Relaxed structures: Im-3m Ta(100) on C2/m Lu2Si2O7(110)

7 cells of Ta(100) on 3 of Lu2Si2O7(110), with [01-1] along [001]; the film is strained by +1.4% and −0.1% in the plane and −0.8% along its normal. The learned potential PET-MAD placed the film on the substrate, for up to three pairs of terminations. DFT then relaxed up to 6 Å on each side of the interface, with the rest of the substrate held and the rest of the film rigid, and the same atoms of each slab alone.

The interface (Lu24O84Si24Ta49), relaxed in r2SCAN+rVV10:
181
Lattice="4.6994 0 0 -2.113 16.3789 0 0 0 44.8" pbc="T T F"
O 4.308 2.679 6.647
O 3.603 8.139 6.647
O 2.899 13.599 6.647
O 2.757 0.365 6.902
O 2.053 5.825 6.902
O 1.348 11.284 6.902
Lu 1.102 3.997 7.304
Lu 0.398 9.456 7.304
Lu -0.306 14.916 7.304
Si 3.464 1.651 7.561
Si 2.76 7.111 7.561
Si 2.055 12.57 7.561
O 2.347 2.632 8.322
O 1.642 8.091 8.322
O 0.938 13.551 8.322
O 4.422 1.124 8.812
O 3.717 6.584 8.812
O 3.013 12.043 8.812
O 0.413 4.348 9.253
O -0.292 9.807 9.253
O -0.996 15.267 9.253
Si 0.24 0.084 9.945
Si -0.464 5.544 9.945
Si -1.168 11.004 9.945
Lu 1.858 2.991 10.413
Lu 1.154 8.451 10.413
Lu 0.449 13.911 10.413
O 2.993 4.867 10.738
O 2.288 10.327 10.738
O 1.584 15.786 10.738
O 1.148 0.999 10.941
O 0.444 6.459 10.941
O -0.261 11.918 10.941
O 3.281 2.264 12.023
O 0.716 3.923 12.042
O 2.577 7.723 12.023
O 0.012 9.383 12.042
O 1.872 13.183 12.023
O -0.692 14.842 12.042
Lu 2.586 0.255 12.459
Lu 1.882 5.715 12.459
Lu 1.178 11.174 12.459
Si 4.208 3.274 12.908
Si 3.504 8.733 12.908
Si 2.8 14.193 12.908
O 3.281 4.406 13.63
O 2.577 9.866 13.63
O 1.872 15.325 13.63
O 0.237 2.402 14.07
O -0.468 7.862 14.07
O -1.172 13.322 14.07
O 1.892 0.399 14.51
O 1.187 5.858 14.51
O 0.483 11.318 14.51
Si 0.964 1.531 15.231
Si 0.26 6.991 15.231
Si -0.444 12.45 15.231
Lu 2.586 4.549 15.68
Lu 1.882 10.009 15.68
Lu 1.178 15.469 15.68
O 4.456 0.881 16.098
O 1.892 2.541 16.116
O 3.752 6.341 16.098
O 1.187 8.001 16.116
O 3.048 11.801 16.098
O 0.483 13.46 16.116
O 3.985 3.792 17.264
O 1.421 5.452 17.283
O 3.281 9.252 17.264
O 0.716 10.912 17.283
O 2.577 14.711 17.264
O 0.012 16.371 17.283
Lu 3.291 1.784 17.701
Lu 2.586 7.244 17.701
Lu 1.882 12.703 17.701
Si 0.213 4.802 18.149
Si -0.491 10.262 18.149
Si -1.195 15.722 18.149
O -0.01 0.475 18.871
O -0.714 5.935 18.871
O -1.418 11.394 18.871
O 0.941 3.931 19.311
O 0.237 9.391 19.311
O -0.468 14.85 19.311
O 2.596 1.927 19.751
O 1.892 7.387 19.751
O 1.187 12.846 19.751
Si 1.669 3.06 20.473
Si 0.964 8.519 20.473
Si 0.26 13.979 20.473
Lu 3.995 0.618 20.921
Lu 3.291 6.078 20.921
Lu 2.586 11.538 20.921
O 0.461 2.41 21.339
O -0.243 7.87 21.339
O -0.947 13.329 21.339
O 2.596 4.07 21.358
O 1.892 9.529 21.358
O 1.187 14.989 21.358
O -0.714 10.789 22.439
O 0.013 5.322 22.483
O 1.443 12.434 22.55
O -1.425 16.264 22.49
O 2.833 1.502 22.581
O 2.168 6.942 22.594
Lu 4.003 3.319 22.945
Lu 2.617 14.244 22.893
Lu 3.297 8.786 22.961
Si 1.587 0.885 23.425
Si 0.915 6.314 23.411
Si 0.223 11.745 23.367
O 0.669 2.025 24.14
O 0.01 7.495 24.074
O -0.673 12.889 24.112
O 0.89 10.723 24.437
O 0.118 16.301 24.582
O 1.477 5.442 24.669
O 2.032 14.509 24.932
O 3.306 3.616 24.962
O 2.76 9.033 25.076
Si 1.701 10.098 25.704
Si 1.031 15.559 25.682
Si 2.343 4.631 25.791
Lu -0.557 7.624 26.148
Lu -1.429 13.225 26.083
Lu -0.155 2.27 26.216
O 4.078 0.208 26.509
O 2.41 11.33 26.498
O 3.236 5.72 26.635
O 0.571 9.368 26.613
O 0.082 14.614 26.592
O 1.218 3.869 26.706
Ta -0.171 4.792 28.334
Ta 2.122 2.743 28.466
Ta 2.342 6.824 28.538
Ta 0 0.094 28.58
Ta 0.105 9.464 28.662
Ta 2.502 11.612 28.672
Ta 0.147 14.245 28.681
Ta -0.103 2.462 30.028
Ta -0.028 7.068 30.04
Ta 2.502 14.128 30.049
Ta 2.312 0.172 30.096
Ta 2.413 9.366 30.127
Ta 0.123 11.793 30.111
Ta 2.274 4.761 30.173
Ta 4.623 0.109 31.728
Ta 2.283 2.428 31.747
Ta 0.146 14.153 31.737
Ta -0.054 4.759 31.788
Ta 2.338 7.103 31.759
Ta 0.05 9.425 31.758
Ta 2.443 11.778 31.761
Ta 2.258 0.088 33.395
Ta -0.058 2.428 33.395
Ta 2.326 4.768 33.395
Ta 0.01 7.108 33.395
Ta 2.393 9.447 33.395
Ta 0.077 11.787 33.395
Ta 2.461 14.127 33.395
Ta 4.608 0.088 35.054
Ta 2.292 2.428 35.054
Ta -0.024 4.768 35.054
Ta 2.359 7.108 35.054
Ta 0.044 9.447 35.054
Ta 2.427 11.787 35.054
Ta 0.111 14.127 35.054
Ta 2.254 0.086 36.714
Ta -0.062 2.426 36.714
Ta 2.321 4.766 36.714
Ta 0.005 7.105 36.714
Ta 2.389 9.445 36.714
Ta 0.073 11.785 36.714
Ta 2.457 14.125 36.714
Ta 4.602 0.086 38.136
Ta 2.286 2.425 38.136
Ta -0.03 4.765 38.136
Ta 2.354 7.105 38.136
Ta 0.038 9.445 38.136
Ta 2.421 11.785 38.136
Ta 0.105 14.125 38.136

The strained slab of Im-3m Ta(100) alone (Ta49), relaxed in r2SCAN+rVV10:
49
Lattice="4.6994 0 0 -2.113 16.3789 0 0 0 23.04" pbc="T T F"
Ta 4.615 0.072 6.765
Ta 2.3 2.412 6.765
Ta -0.016 4.753 6.765
Ta 2.366 7.092 6.765
Ta 0.051 9.433 6.765
Ta 2.434 11.772 6.764
Ta 0.118 14.112 6.764
Ta 2.266 0.073 8.201
Ta -0.049 2.413 8.201
Ta 2.334 4.753 8.2
Ta 0.018 7.093 8.2
Ta 2.401 9.432 8.201
Ta 0.085 11.772 8.201
Ta 2.469 14.112 8.201
Ta 4.617 0.073 9.841
Ta 2.301 2.413 9.841
Ta -0.015 4.753 9.841
Ta 2.369 7.093 9.841
Ta 0.052 9.432 9.841
Ta 2.436 11.772 9.841
Ta 0.12 14.112 9.841
Ta 2.268 0.073 11.518
Ta -0.048 2.413 11.518
Ta 2.336 4.753 11.518
Ta 0.02 7.093 11.518
Ta 2.403 9.433 11.518
Ta 0.087 11.773 11.518
Ta 2.471 14.112 11.518
Ta 4.618 0.073 13.177
Ta 2.302 2.413 13.177
Ta -0.014 4.753 13.177
Ta 2.369 7.093 13.177
Ta 0.054 9.432 13.177
Ta 2.437 11.772 13.177
Ta 0.121 14.112 13.177
Ta 2.264 0.071 14.838
Ta -0.052 2.411 14.838
Ta 2.331 4.751 14.838
Ta 0.015 7.09 14.838
Ta 2.399 9.43 14.838
Ta 0.083 11.77 14.838
Ta 2.467 14.11 14.838
Ta 4.612 0.071 16.26
Ta 2.296 2.411 16.26
Ta -0.02 4.75 16.26
Ta 2.364 7.09 16.26
Ta 0.048 9.43 16.26
Ta 2.431 11.77 16.26
Ta 0.115 14.11 16.26
